Relaxed surfaces of Ba4CuZn3Si19 (R3c)

Miller indices refer to the conventional cell with roughly a = 14.7 Å, c = 18.0 Å. A slab's termination, or an adsorbate's site, needn't be the most stable one. Unless it was free, the lattice is the bulk crystal's, which may come from another functional.

A (0001) slab (16 Ba, 4 Cu, 76 Si and 12 Zn atoms), relaxed in r2SCAN with the first 45 atoms held:
108
Lattice="14.681 0 0 -7.3405 12.7142 0 0 0 28.6458" pbc="T T F"
Si 11.962 1.54 12.386
Si 2.693 1.585 12.386
Si 0.796 3.096 12.414
Si 7.366 9.59 12.386
Si -5.057 10.477 12.414
Si 4.261 11.855 12.414
Ba -1.696 5.492 12.743
Ba 3.432 8.499 12.743
Ba -1.736 11.437 12.743
Zn 1.835 5.298 12.782
Zn -3.67 8.476 12.782
Zn 1.835 11.654 12.782
Si 8.153 1.135 13.183
Si 10.027 2.636 13.208
Si 4.61 2.713 13.208
Si 4.247 5.086 13.183
Si 9.622 6.493 13.183
Si 7.385 7.366 13.208
Si -0.884 2.044 13.83
Si 6.012 10.927 13.83
Si -5.129 12.457 13.83
Si 0 8.476 13.974
Ba 7.341 4.238 14.36
Cu 0 0 14.671
Si 0.893 6.395 14.821
Si -2.248 8.743 14.821
Si 1.356 10.29 14.821
Si 7.315 1.113 15.423
Si 4.647 5.823 15.423
Si 10.059 5.778 15.423
Si 5.057 2.001 15.451
Si 10.42 3.379 15.451
Si 6.545 7.334 15.451
Zn 3.67 0 15.819
Ba 11.249 0.023 15.78
Ba 1.736 2.96 15.78
Zn -1.835 3.178 15.819
Zn 5.505 9.536 15.819
Ba 9.036 9.73 15.78
Si -0.813 5.373 16.22
Si -2.686 6.874 16.245
Si 2.731 6.951 16.245
Si 3.094 9.324 16.22
Si -2.281 10.731 16.22
Si -0.045 11.604 16.245
Ba 0 8.476 8.248
Si 0 0 8.319
Si 12.392 0.31 8.645
Si 1.413 1.827 8.645
Si 8.217 10.577 8.645
Si -2.316 6.247 9.369
Si 3.088 7.585 9.369
Si -0.772 11.596 9.369
Si -0.216 5.362 9.649
Si 2.805 9.846 9.649
Si -2.589 10.22 9.649
Ba 9.234 0.909 9.943
Ba 3.511 4.263 9.943
Ba 9.277 7.542 9.943
Zn 5.477 0.893 10.027
Zn 11.169 4.296 10.027
Zn 5.376 7.524 10.027
Si 3.061 0.855 10.096
Si 12.41 2.224 10.096
Si -0.032 3.071 10.109
Si 6.55 9.636 10.096
Si -4.665 11.207 10.109
Si 4.697 11.151 10.109
Si 7.341 4.238 10.775
Si 1.329 6.728 10.773
Si -2.178 8.2 10.773
Si 0.85 10.501 10.773
Ba 0 0 11.422
Cu 0 8.476 11.61
Si 6.498 2.209 11.793
Si 9.519 4.523 11.793
Si 6.005 5.982 11.793
Si 8.696 2.455 16.868
Si 5.119 3.955 16.868
Si 8.207 6.304 16.868
Si 0 0 17.006
Ba 0 8.476 17.348
Cu 7.341 4.238 17.521
Si 2.179 0.279 17.895
Si 13.35 1.747 17.895
Si 6.493 10.688 17.895
Si 0.025 5.395 18.518
Si 2.281 6.295 18.54
Si -3.03 7.592 18.54
Si -2.681 9.995 18.518
Si 2.656 10.038 18.518
Si 0.749 11.542 18.54
Zn 9.345 0.895 18.555
Ba 5.416 0.973 18.642
Zn 3.443 4.174 18.555
Ba 11.13 4.204 18.642
Ba 5.475 7.537 18.642
Zn 9.234 7.646 18.555
Si 0.248 3.092 18.975
Si -4.787 10.953 18.975
Si 4.539 11.383 18.975
Si 11.612 0.879 19.283
Si 2.296 2.218 19.283
Si 8.114 9.617 19.283
Si -1.351 6.703 20.006
Si 2.211 8.193 20.006
Si -0.86 10.533 20.006
Cu 0 8.476 20.644

A (0001) slab (16 Ba, 4 Cu, 76 Si and 12 Zn atoms), relaxed in r2SCAN with the first 44 atoms held:
108
Lattice="14.681 0 0 -7.3405 12.7142 0 0 0 27.3271" pbc="T T F"
Ba 0 8.476 11.468
Cu 7.341 4.238 11.779
Si 12.433 0.267 11.929
Si 1.356 1.813 11.929
Si 8.233 10.633 11.929
Si -0.026 5.351 12.53
Si 2.719 10.016 12.53
Si -2.693 10.061 12.53
Si -2.284 6.239 12.559
Si 3.079 7.617 12.559
Si -0.796 11.572 12.559
Zn 5.505 1.06 12.926
Ba 9.036 1.254 12.887
Zn 11.01 4.238 12.926
Ba 3.909 4.261 12.887
Ba 9.077 7.198 12.887
Zn 5.506 7.416 12.926
Si 3.094 0.848 13.328
Si 12.4 2.255 13.328
Si 6.528 9.611 13.328
Si -0.045 3.128 13.353
Si 4.654 11.112 13.353
Si -4.61 11.189 13.353
Si 1.328 6.689 13.974
Si -2.212 8.219 13.974
Si 0.884 10.52 13.974
Si 7.341 4.238 14.119
Ba 0 0 14.505
Cu 0 8.476 14.816
Si 6.448 2.157 14.966
Si 9.589 4.505 14.966
Si 5.985 6.051 14.966
Si 11.962 1.54 15.567
Si 2.693 1.585 15.567
Si 0.796 3.096 15.596
Si 7.366 9.59 15.567
Si -5.057 10.477 15.596
Si 4.261 11.855 15.596
Ba -1.696 5.492 15.924
Ba 3.432 8.499 15.924
Ba -1.736 11.437 15.924
Zn 1.835 5.298 15.964
Zn -3.67 8.476 15.964
Zn 1.835 11.654 15.964
Cu 0 0 7.333
Ba 7.341 4.238 8.4
Si 0 8.476 8.399
Si -0.86 6.352 8.785
Si 2.269 8.793 8.785
Si -1.409 10.283 8.785
Si 0.702 1.236 9.225
Si -6.621 11.488 9.225
Si 5.919 12.704 9.225
Si 9.602 1.968 9.595
Si 4.244 3.415 9.595
Si 8.176 7.331 9.595
Si 7.501 1.124 9.821
Si 4.564 5.657 9.821
Si 9.957 5.934 9.821
Zn 10.939 0.013 9.937
Zn 1.882 3.234 9.937
Zn 9.2 9.467 9.937
Ba 3.983 0.056 9.955
Ba 12.641 3.422 9.955
Ba 5.398 9.236 9.955
Si 0.805 5.386 10.233
Si -3.078 9.324 10.233
Si 2.274 10.718 10.233
Si 2.644 6.922 10.251
Si -2.667 6.964 10.251
Si 0.024 11.542 10.251
Si 6.008 2.529 10.957
Si 9.487 3.939 10.957
Si 6.527 6.246 10.957
Si 0 0 11.353
Si 8.151 1.142 16.381
Si 4.632 2.691 16.436
Si 10.035 2.666 16.436
Si 4.254 5.084 16.381
Si 9.616 6.488 16.381
Si 7.355 7.357 16.436
Si -0.868 2.071 17.017
Si 5.981 10.927 17.017
Si -5.113 12.43 17.017
Si 0 8.476 17.146
Cu 0 0 17.676
Ba 7.341 4.238 17.826
Si 0.861 6.459 18.043
Si -2.177 8.739 18.043
Si 1.316 10.23 18.043
Si 6.908 0.883 18.372
Si 10.462 5.54 18.372
Si 4.652 6.29 18.372
Si 4.939 2.049 18.738
Ba 1.892 3.326 18.737
Si 10.437 3.253 18.738
Zn -1.851 3.543 18.682
Si 6.646 7.412 18.738
Zn 5.197 9.339 18.682
Ba -5.406 9.413 18.737
Zn -3.346 12.546 18.682
Ba 3.514 12.69 18.737
Si -2.379 6.659 19.084
Si 2.764 7.324 19.084
Si -0.384 11.446 19.084
Si -0.572 5.366 19.61
Si 2.979 9.535 19.61
Si -2.407 10.527 19.61

A (02-21) slab (16 Ba, 4 Cu, 76 Si and 12 Zn atoms), relaxed in r2SCAN with the first 45 atoms held:
108
Lattice="14.681 0 0 -7.3405 12.8668 0 0 0 28.435" pbc="T T F"
Si -0.893 5.529 12.349
Si -2.731 7.056 12.293
Si -2.212 10.929 12.301
Cu 0 11.808 12.335
Si 2.686 7.031 12.366
Si 3.079 9.394 12.403
Ba 1.696 3.268 12.516
Zn 3.671 0.024 12.714
Zn -1.835 3.241 12.713
Zn 5.506 9.675 12.714
Ba 3.432 12.862 12.678
Ba 9.077 9.566 12.906
Si 10.434 3.551 13.045
Si 7.341 1.151 13.106
Si 5.092 2.038 13.133
Si 4.622 5.893 13.13
Si 10.034 5.908 13.087
Si 6.457 7.423 13.129
Si -2.284 8.94 13.704
Si 1.328 10.424 13.746
Si 0.813 6.513 13.775
Si 0.045 0.061 13.902
Ba 7.341 4.383 14.234
Si -0.026 8.62 14.533
Si -0.796 2.169 14.671
Si 5.985 11.151 14.674
Si -5.059 12.617 14.718
Si 8.233 1.265 15.35
Si 10.071 2.793 15.294
Si 9.553 6.665 15.302
Cu 7.341 7.544 15.337
Si 4.654 2.767 15.367
Si 4.261 5.13 15.404
Ba -1.696 11.872 15.518
Zn 1.835 5.411 15.715
Zn -3.671 8.628 15.715
Ba 3.909 8.598 15.68
Zn 1.835 11.845 15.714
Ba -1.736 5.302 15.908
Si 4.247 12.154 16.046
Si 2.719 1.63 16.131
Si 11.988 1.644 16.089
Si 0.884 3.159 16.131
Si 7.341 9.754 16.107
Si -5.092 10.642 16.134
Ba 0.089 0.04 8.123
Si 0.036 8.624 8.195
Si -1.365 6.806 8.607
Si 2.321 8.264 8.586
Si -0.781 10.75 8.611
Si 2.326 2.169 9.087
Si 8.158 9.812 9.39
Si 11.63 0.868 9.454
Cu 0.281 3.2 9.595
Si 4.589 11.479 9.603
Si -4.733 11.141 9.813
Zn 9.249 1.005 9.901
Zn 3.392 4.154 9.881
Ba 11.418 4.319 9.862
Ba 5.388 7.686 9.888
Ba 5.563 0.887 9.973
Zn 9.211 7.731 9.984
Si -3.056 7.795 9.999
Si 2.691 10.149 10.04
Si -2.631 10.152 10.044
Si 0.008 5.474 10.073
Si 2.249 6.341 10.055
Si 0.848 11.688 10.098
Si 2.256 0.404 10.709
Si 13.384 1.834 10.693
Si 7.264 4.351 10.774
Si 6.525 10.854 10.78
Ba 0.021 8.651 11.288
Si 0.048 0.069 11.538
Si 8.648 2.624 11.678
Si 5.093 4.009 11.722
Si 8.095 6.386 11.691
Si 9.594 4.678 16.698
Si 6.066 6.092 16.721
Si 6.568 2.299 16.765
Si -0.063 8.661 16.901
Ba -0.027 0.068 17.166
Si 7.398 4.355 17.619
Si 1.279 6.918 17.695
Si -2.242 8.336 17.732
Si 0.817 10.712 17.665
Si 3.072 0.879 18.442
Zn 5.479 0.92 18.438
Si 12.448 2.331 18.396
Cu -0.033 3.284 18.358
Ba 9.103 7.662 18.399
Si 6.499 9.867 18.387
Si -4.66 11.395 18.409
Si 4.652 11.394 18.364
Zn 5.389 7.685 18.472
Ba 9.298 0.958 18.611
Ba 3.153 4.373 18.617
Zn 11.231 4.419 18.567
Si 2.773 10.014 18.742
Si -2.558 10.409 18.748
Si -0.216 5.507 18.918
Si 3.045 7.808 19.033
Si -0.794 11.751 19.063
Si -2.258 6.448 19.181
Si 1.246 1.845 19.65
Si 12.388 0.393 19.829
Si 8.186 10.768 19.818
Si 0.002 0.02 20.289

A (01-12) slab (16 Ba, 4 Cu, 76 Si and 12 Zn atoms), relaxed in r2SCAN with the first 44 atoms held:
108
Lattice="10.428 0 0 0 14.681 0 0 0 30.6578" pbc="T T F"
Si 8.302 0.813 12.548
Si 1.972 0.884 12.544
Si 3.088 6.528 12.548
Si 7.186 6.457 12.544
Si 5.156 3.079 13.085
Si 10.37 4.261 13.085
Zn 10.32 1.835 13.5
Zn 5.106 5.506 13.5
Ba 5.305 9.077 13.595
Ba 0.091 12.945 13.595
Si 1.062 9.624 13.887
Si 9.056 9.553 13.884
Si 6.276 12.398 13.887
Si 3.842 12.469 13.884
Cu 3.143 0 14.419
Cu 8.357 7.341 14.419
Si 1.801 7.366 14.381
Si 7.015 14.655 14.381
Si 5.086 1.328 14.776
Si 10.3 6.012 14.776
Ba 2.479 3.432 15.306
Ba 7.693 3.909 15.306
Zn 2.475 11.011 15.352
Zn 7.689 11.01 15.352
Si 10.241 1.356 15.953
Si 5.027 5.985 15.953
Si 1.78 0 16.321
Si 6.994 7.341 16.321
Si 3.129 7.385 16.345
Si 8.343 14.636 16.345
Si 3.853 9.622 16.833
Si 9.067 12.4 16.833
Si 6.284 9.589 16.854
Si 1.07 12.433 16.854
Ba 10.137 9.036 17.058
Ba 4.923 12.985 17.058
Zn 5.058 1.835 17.203
Zn 10.272 5.505 17.203
Si 10.211 3.094 17.652
Si 4.997 4.247 17.652
Si 7.062 0.796 18.187
Si 2.978 0.893 18.221
Si 8.192 6.448 18.221
Si 1.848 6.545 18.187
Ba 7.755 11.266 8.334
Si 10.408 8.693 8.526
Si 5.136 13.322 8.519
Zn 2.543 3.666 8.631
Si 1.972 7.334 8.791
Si 3.243 0.005 8.899
Si 7.115 14.678 8.883
Si 8.644 7.294 9.107
Si 4.12 2.143 9.418
Si 6.503 2.266 9.368
Si 9.069 5.028 9.366
Si 1.011 5.224 9.442
Ba 10.092 1.829 9.856
Ba 5.343 5.447 9.9
Zn 5.098 9.183 10.156
Si 10.354 10.415 10.201
Si 5.061 11.589 10.208
Zn 10.362 12.839 10.19
Si 3.01 8.188 10.802
Si 7.218 8.152 10.757
Si 8.215 13.792 10.826
Si 2.005 13.908 10.776
Si 3.229 2.696 11.635
Si 8.441 4.632 11.647
Si 8.441 10.053 11.64
Si 7.069 2.676 11.677
Si 1.852 4.651 11.665
Ba 10.346 7.339 11.736
Si 1.793 10.081 11.656
Si 6.96 11.91 11.661
Si 3.204 11.969 11.65
Ba 5.102 14.672 11.672
Ba 10.195 0.001 19.029
Ba 5.012 7.33 19.014
Si 1.683 2.707 19.09
Si 8.322 2.704 19.126
Si 3.104 4.632 19.094
Si 6.889 4.636 19.11
Si 6.972 10.044 19.11
Si 3.183 10.074 19.088
Si 1.729 11.965 19.1
Si 8.345 11.971 19.09
Si 1.883 8.232 19.921
Si 7.076 13.83 19.927
Si 8.133 8.116 19.986
Si 2.915 13.865 19.971
Zn 10.214 9.189 20.503
Si 5.114 10.444 20.539
Si 10.238 11.597 20.524
Zn 5.029 12.84 20.523
Ba 4.961 1.879 20.745
Ba 0.185 5.438 20.813
Si 5.978 5.202 21.329
Si 1.092 2.241 21.38
Si 9.139 2.187 21.37
Si 3.622 4.961 21.403
Cu 3.096 7.239 21.633
Cu 8.346 0.012 21.68
Si 1.454 14.614 21.657
Si 6.725 7.425 21.764
Zn 7.685 3.813 22.069
Si 4.844 8.678 22.149
Ba 2.418 10.984 22.335
Si 10.108 13.263 22.267

A (10-11) slab (8 Ba, 2 Cu, 38 Si and 6 Zn atoms), relaxed in r2SCAN with the first 20 atoms held:
54
Lattice="10.428 0 0 -0.0936 10.4275 0 0 0 26.146" pbc="T T F"
Si 7.067 7.175 11.101
Si 5.12 2.095 11.756
Si 5.156 8.439 11.8
Ba 7.786 0.174 12.775
Si 1.941 4.075 12.93
Zn 10.365 2.645 12.976
Si 8.286 4.032 13.024
Ba 5.094 5.286 13.01
Si 1.972 6.51 12.979
Si 8.302 6.463 13.032
Zn 10.32 7.859 12.977
Ba 2.479 10.266 13.114
Si 5.09 2.078 14.187
Si 5.086 8.408 14.234
Si 3.187 3.349 14.881
Si 7.004 3.33 14.916
Cu 3.143 7.22 14.926
Si 7.015 7.175 14.918
Si 10.304 1.267 15.005
Si 10.241 9.264 15.044
Ba 5.389 2.548 8.42
Si 7.527 0.24 9.331
Si 3.142 10.349 9.493
Si 3.922 5.291 9.722
Si 1.868 8.478 9.667
Si 6.339 5.346 9.78
Si 1.984 1.78 9.862
Si 8.398 8.707 9.906
Cu 8.563 2.101 10.163
Ba -0.007 5.598 10.403
Zn 5.373 0.004 10.469
Si 0.054 1.132 10.869
Si 0.005 9.185 10.888
Si 3.221 3.403 11.024
Si 3.236 7.146 11.039
Si 7.013 3.482 11.104
Ba -0.036 5.415 15.394
Zn 5.229 0.077 15.502
Si 1.787 1.957 16.201
Si 6.299 5.23 16.208
Si 3.896 5.267 16.168
Si 8.372 1.879 16.255
Si 1.709 8.593 16.282
Si 8.366 8.581 16.302
Si 3.091 0.073 16.732
Si 7.148 0.007 16.999
Ba 4.877 8.033 17.7
Si 0.988 3.343 17.96
Si 9.167 3.293 17.999
Zn 2.358 5.278 18.011
Zn 7.906 5.279 18.016
Si 1.023 7.271 18.11
Si 9.169 7.265 18.134
Ba 10.313 0.068 18.35

A (11-20) slab (16 Ba, 4 Cu, 76 Si and 12 Zn atoms), relaxed in r2SCAN:
108
Lattice="10.428 0 0 0.1872 14.8122 0 0 0 30.4822" pbc="T T F"
Ba 2.735 11.071 8.448
Si 5.443 13.378 8.433
Zn 2.628 3.67 8.502
Si 10.52 8.811 8.621
Si 2.052 7.455 8.745
Si 3.539 14.768 8.723
Si 8.704 7.449 8.967
Si 7.24 14.8 8.96
Si 4.203 2.111 9.211
Si 1.141 5.311 9.231
Si 9.18 5.185 9.257
Si 6.56 2.155 9.493
Ba 9.965 2.033 9.84
Ba 5.641 5.339 9.938
Zn 5.304 9.29 10.086
Zn 10.59 12.947 10.053
Si 10.542 10.54 10.229
Si 5.413 11.723 10.171
Si 2.289 13.996 10.594
Si 3.181 8.256 10.664
Si 7.392 8.277 10.77
Si 8.534 13.951 10.809
Si 2.001 4.695 11.438
Si 3.333 2.711 11.45
Si 8.576 4.692 11.567
Ba 0.157 7.432 11.587
Si 8.63 10.15 11.579
Cu 2.062 10.188 11.576
Si 3.439 12.067 11.556
Si 7.273 12.079 11.602
Ba 5.371 14.8 11.559
Cu 7.223 2.784 11.652
Si 2.017 0.907 12.31
Si 3.29 6.499 12.34
Si 8.334 0.859 12.507
Si 7.379 6.569 12.49
Si 5.228 3.095 12.874
Si 0.123 4.293 12.892
Zn 10.439 1.846 13.39
Zn 5.283 5.518 13.399
Ba 5.119 9.293 13.449
Ba 0.283 12.884 13.428
Si 1.391 9.628 13.766
Si 9.377 9.649 13.82
Si 4.105 12.587 13.801
Si 6.544 12.561 13.827
Si 3.218 0.039 14.218
Si 2.055 7.37 14.247
Si 8.668 7.403 14.311
Si 7.25 14.806 14.32
Si 5.137 1.425 14.642
Si 0.143 5.973 14.662
Ba 7.861 3.654 14.984
Zn 7.938 11.091 15.226
Zn 2.724 11.091 15.256
Ba 2.647 3.654 15.498
Si 10.351 1.425 15.84
Si 5.357 5.973 15.82
Si 3.454 7.403 16.171
Si 7.269 7.37 16.235
Si 2.036 14.806 16.162
Si 8.432 0.039 16.265
Si 4.164 9.649 16.662
Si 6.605 9.628 16.716
Si 1.33 12.561 16.655
Si 9.319 12.587 16.681
Ba 10.333 9.293 17.033
Zn 5.225 1.846 17.092
Zn 0.069 5.518 17.083
Ba 5.497 12.884 17.054
Si 10.442 3.095 17.608
Si 5.337 4.293 17.591
Si 3.12 0.859 17.975
Si 2.165 6.569 17.992
Si 8.504 6.499 18.142
Si 7.231 0.907 18.172
Cu 2.009 2.784 18.83
Si 3.362 4.692 18.915
Ba 5.371 7.432 18.895
Si 3.416 10.15 18.904
Cu 7.276 10.188 18.907
Si 2.059 12.079 18.88
Si 8.653 12.067 18.926
Ba 10.585 14.8 18.923
Si 8.547 2.711 19.032
Si 7.215 4.695 19.044
Si 2.178 8.277 19.712
Si 3.32 13.951 19.673
Si 8.395 8.256 19.818
Si 7.503 13.996 19.888
Si 5.328 10.54 20.254
Si 0.199 11.723 20.311
Zn 10.518 9.29 20.396
Zn 5.376 12.947 20.429
Ba 0.427 5.339 20.544
Ba 4.751 2.033 20.642
Si 1.346 2.155 20.989
Si 3.966 5.185 21.225
Si 9.417 2.111 21.272
Si 6.355 5.311 21.251
Si 3.49 7.449 21.515
Si 2.026 14.8 21.523
Si 7.266 7.455 21.737
Si 8.753 14.768 21.759
Si 5.307 8.811 21.861
Zn 7.842 3.67 21.98
Ba 7.949 11.071 22.035
Si 0.229 13.378 22.049

A (10-10) slab (24 Ba, 6 Cu, 114 Si and 18 Zn atoms), relaxed in r2SCAN with the first 54 atoms held:
162
Lattice="14.681 0 0 0 18.2231 0 0 0 27.9119" pbc="T T F"
Si 9.553 5.59 12.138
Si 5.129 14.701 12.138
Ba 7.341 3.083 12.395
Cu 7.341 6.431 12.395
Ba 3.909 7.54 12.418
Zn 11.01 7.579 12.395
Si 7.341 8.771 12.395
Ba 7.341 12.194 12.395
Cu 7.341 15.543 12.395
Zn 3.671 16.69 12.395
Ba 10.772 16.651 12.418
Si 7.341 17.883 12.395
Si 5.092 0.507 12.662
Si 9.589 9.618 12.662
Si 10.434 1.906 13.243
Si 4.247 11.017 13.243
Zn 12.846 1.504 13.455
Si 0.813 4.943 13.53
Si 14.655 7.183 13.508
Zn 1.835 10.616 13.455
Si 13.869 14.055 13.53
Si 0.026 16.294 13.508
Ba 1.696 1.465 13.649
Ba 12.985 10.577 13.649
Si 4.622 4.145 13.935
Si 10.059 13.257 13.935
Si 10.034 4.145 13.979
Si 4.647 13.257 13.979
Si 8.696 0.507 14.208
Si 5.985 9.618 14.208
Si 6.457 5.59 14.439
Si 12.398 7.211 14.396
Si 8.224 14.701 14.439
Si 2.284 16.323 14.396
Si 13.788 3.544 14.552
Si 0.893 12.656 14.552
Si 5.059 1.906 14.65
Si 9.622 11.017 14.65
Si 1.328 8.627 14.846
Si 13.353 17.738 14.846
Si 2.686 4.968 15.03
Si 11.995 14.08 15.03
Si 11.95 4.968 15.108
Si 2.731 14.08 15.108
Ba 9.077 7.54 15.355
Ba 5.604 16.651 15.355
Si 7.296 1.931 15.522
Si 8.136 4.174 15.491
Si 7.385 11.042 15.522
Si 6.545 13.286 15.491
Zn 5.506 7.579 15.573
Zn 9.175 16.69 15.573
Si 3.079 7.211 15.774
Si 11.602 16.323 15.774
Si 12.568 2.583 7.921
Si 2.113 11.694 7.921
Ba 14.641 0.039 7.971
Ba 0.04 9.15 7.971
Cu 14.621 3.477 8.293
Si 14.591 5.735 8.32
Cu 0.06 12.588 8.293
Si 0.091 14.846 8.32
Zn 11.318 4.529 8.438
Ba 3.398 4.62 8.444
Si 12.472 6.658 8.373
Zn 3.363 13.641 8.438
Ba 11.284 13.731 8.444
Si 2.209 15.77 8.373
Si 3.095 7.936 8.934
Si 11.586 17.048 8.934
Si 6.49 1.855 9.164
Si 8.191 10.967 9.164
Si 7.309 4.054 9.351
Si 7.372 13.166 9.351
Zn 5.388 7.605 9.497
Zn 9.293 16.717 9.497
Ba 9.103 7.562 9.576
Ba 5.578 16.673 9.576
Si 11.966 1.084 9.669
Si 2.715 10.196 9.669
Si 1.357 6.662 9.985
Si 13.324 15.773 9.985
Si 9.584 4.182 10.15
Si 5.097 13.293 10.15
Si 2.587 1.114 10.197
Si 0.803 2.532 10.228
Si 12.094 10.226 10.197
Si 13.878 11.643 10.228
Si 8.18 0.522 10.279
Si 6.501 9.633 10.279
Si 12.478 7.942 10.387
Si 2.203 17.053 10.387
Si 6.032 5.518 10.634
Si 8.649 14.63 10.634
Si 10.056 1.909 10.833
Si 4.686 1.95 10.761
Si 4.625 11.02 10.833
Si 9.996 11.062 10.761
Si 13.794 1.124 11.207
Si 0.887 10.236 11.207
Zn 1.778 4.544 11.333
Si 14.667 8.042 11.301
Zn 12.903 13.655 11.333
Si 0.014 17.154 11.301
Ba 12.866 4.586 11.361
Ba 1.815 13.698 11.361
Si 4.218 4.153 11.555
Si 10.463 13.265 11.555
Ba 11.277 1.587 16.447
Si 12.531 8.604 16.383
Ba 3.404 10.699 16.447
Si 2.15 17.716 16.383
Cu 14.624 0.368 16.644
Zn 3.632 1.492 16.573
Ba 0.039 6.144 16.596
Cu 0.057 9.48 16.644
Zn 11.049 10.604 16.573
Ba 14.642 15.255 16.596
Si 14.646 2.72 16.658
Si 0.035 11.832 16.658
Si 2.215 3.555 16.881
Si 12.466 12.667 16.881
Si 11.568 4.955 17.525
Si 3.113 14.067 17.525
Si 6.676 7.96 17.734
Si 8.005 17.072 17.734
Si 7.2 1.074 17.752
Zn 9.164 4.535 17.752
Si 7.481 10.185 17.752
Zn 5.517 13.647 17.752
Ba 5.607 4.531 17.916
Ba 9.074 13.642 17.916
Si 2.745 7.117 18.203
Si 11.937 16.229 18.203
Si 12.043 7.177 18.261
Si 2.638 16.288 18.261
Si 13.35 3.619 18.487
Si 1.331 12.73 18.487
Si 5.017 1.27 18.617
Si 9.664 10.382 18.617
Si 8.321 6.59 18.677
Si 0.935 8.625 18.698
Si 6.36 15.702 18.677
Si 13.746 17.736 18.698
Si 8.761 2.438 18.816
Si 9.966 8.126 18.755
Si 5.92 11.55 18.816
Si 4.715 17.237 18.755
Si 2.336 4.862 18.932
Si 4.682 8.246 18.867
Si 12.345 13.974 18.932
Si 9.999 17.358 18.867
Ba 1.714 1.421 19.349
Ba 12.967 10.532 19.349
Zn 12.684 1.527 19.565
Si 0.087 5.136 19.583
Zn 1.997 10.638 19.565
Si 14.594 14.247 19.583
Si 13.96 7.272 19.738
Si 0.721 16.384 19.738
Si 10.345 1.162 19.829
Si 4.336 10.274 19.829

A (10-14) slab (24 Ba, 6 Cu, 114 Si and 18 Zn atoms), relaxed in r2SCAN with the first 54 atoms held:
162
Lattice="14.681 0 0 0 18.0077 0 0 0 28.1916" pbc="T T F"
Si 5.059 0.677 12.189
Si 9.622 9.681 12.189
Ba 7.341 3.197 12.536
Si 7.366 6.497 12.482
Ba 3.432 7.644 12.451
Zn 11.011 7.679 12.48
Si 7.385 8.868 12.507
Ba 7.341 12.201 12.536
Si 7.315 15.501 12.482
Ba 11.249 16.648 12.451
Zn 3.67 16.683 12.48
Si 7.296 17.872 12.507
Si 9.624 5.671 12.809
Si 5.057 14.675 12.809
Si 4.261 4.374 13.274
Si 10.42 13.378 13.274
Ba 12.945 4.879 13.441
Ba 1.736 13.883 13.441
Zn 1.835 4.687 13.552
Si 0 8.081 13.602
Zn 12.846 13.691 13.552
Si 0 17.085 13.602
Si 13.788 1.322 13.698
Si 0.893 10.326 13.698
Si 4.622 2.106 14.056
Si 10.034 2.064 14.071
Si 4.647 11.068 14.071
Si 10.059 11.11 14.056
Si 6.012 5.725 14.293
Si 8.669 14.729 14.293
Si 12.433 8.116 14.49
Si 2.248 17.119 14.49
Si 8.136 0.651 14.608
Si 6.545 9.655 14.608
Si 0.813 2.757 14.67
Si 13.869 11.76 14.67
Si 9.553 4.285 14.809
Si 5.129 13.288 14.809
Si 1.356 6.66 15.012
Si 13.325 15.664 15.012
Si 11.95 1.279 15.226
Si 2.686 1.352 15.2
Si 2.731 10.283 15.226
Si 11.995 10.356 15.2
Si 6.457 2.119 15.585
Si 8.224 11.123 15.585
Cu 7.341 4.327 15.688
Ba 9.036 7.51 15.725
Zn 5.505 7.706 15.697
Cu 7.341 13.331 15.688
Ba 5.645 16.513 15.725
Zn 9.176 16.709 15.697
Si 3.094 8.041 16.003
Si 11.587 17.044 16.003
Si 2.463 3.753 7.718
Si 12.219 12.756 7.718
Ba 0.015 6.143 8.091
Ba 14.666 15.147 8.091
Si 0.267 0.489 8.546
Zn 3.362 1.683 8.508
Ba 11.374 1.718 8.539
Si 12.315 8.493 8.515
Si 14.414 9.493 8.546
Ba 3.307 10.722 8.539
Zn 11.319 10.687 8.508
Si 2.366 17.497 8.515
Si 0.559 2.754 8.56
Si 14.122 11.757 8.56
Si 3.022 7.393 8.96
Si 11.659 16.397 8.96
Si 8.221 4.34 9.347
Si 6.46 13.344 9.347
Ba 9.278 7.584 9.443
Ba 5.403 16.588 9.443
Si 7.335 2.164 9.45
Si 7.347 11.168 9.45
Zn 5.287 7.683 9.569
Zn 9.394 16.686 9.569
Si 11.976 4.928 9.674
Si 2.716 5.114 9.686
Si 2.705 13.932 9.674
Si 11.965 14.118 9.686
Si 1.282 8.615 10.104
Si 13.4 17.619 10.104
Si 5.1 2.081 10.23
Si 9.581 11.085 10.23
Si 13.924 3.63 10.327
Si 6.503 5.723 10.343
Si 0.757 12.634 10.327
Si 8.178 14.727 10.343
Si 12.457 7.131 10.462
Si 2.224 16.135 10.462
Si 8.679 0.703 10.718
Si 6.002 9.707 10.718
Si 10.08 4.24 10.909
Si 4.623 4.345 10.889
Si 4.602 13.244 10.909
Si 10.058 13.349 10.889
Si 0.906 5.087 11.267
Si 13.775 14.091 11.267
Cu 14.622 7.244 11.407
Cu 0.059 16.248 11.407
Zn 12.881 1.682 11.466
Zn 1.8 10.686 11.466
Ba 1.72 1.423 11.562
Ba 12.961 10.427 11.562
Si 10.445 2.024 11.729
Si 4.236 11.027 11.729
Si 12.464 6.739 16.498
Si 2.218 15.743 16.498
Ba 3.766 4.6 16.554
Zn 11.119 4.71 16.593
Ba 10.915 13.604 16.554
Zn 3.562 13.714 16.593
Ba 14.651 0.226 16.778
Si 0.011 3.529 16.785
Si 0.015 5.912 16.836
Ba 0.03 9.23 16.778
Si 14.67 12.533 16.785
Si 14.666 14.916 16.836
Si 12.411 2.689 17.061
Si 2.271 11.693 17.061
Si 3.069 1.384 17.62
Si 11.613 10.388 17.62
Zn 5.485 1.759 17.886
Ba 8.974 1.97 17.897
Si 7.375 5.225 17.938
Zn 9.196 10.763 17.886
Ba 5.707 10.973 17.897
Si 7.306 14.229 17.938
Si 6.575 7.428 18.026
Si 8.106 16.432 18.026
Si 2.708 8.195 18.399
Si 12.048 8.155 18.411
Si 2.633 17.158 18.411
Si 11.973 17.199 18.399
Si 1.324 2.724 18.607
Si 9.615 5.135 18.552
Si 13.357 11.728 18.607
Si 5.066 14.139 18.552
Si 8.24 8.814 18.902
Si 6.441 17.817 18.902
Si 0.794 6.789 18.96
Si 9.936 7.317 19.038
Si 13.887 15.793 18.96
Si 4.746 16.32 19.038
Si 12.24 1.468 19.117
Si 5.934 3.822 19.081
Si 2.441 10.472 19.117
Si 8.747 12.826 19.081
Si 4.605 7.05 19.168
Si 10.076 16.054 19.168
Ba 12.795 4.721 19.615
Zn 1.972 4.761 19.648
Ba 1.886 13.725 19.615
Zn 12.709 13.764 19.648
Cu 14.478 1.391 19.771
Cu 0.203 10.394 19.771
Si 13.9 8.293 19.939
Si 0.781 17.297 19.939
Si 4.273 5.025 20.106
Si 10.408 14.029 20.106
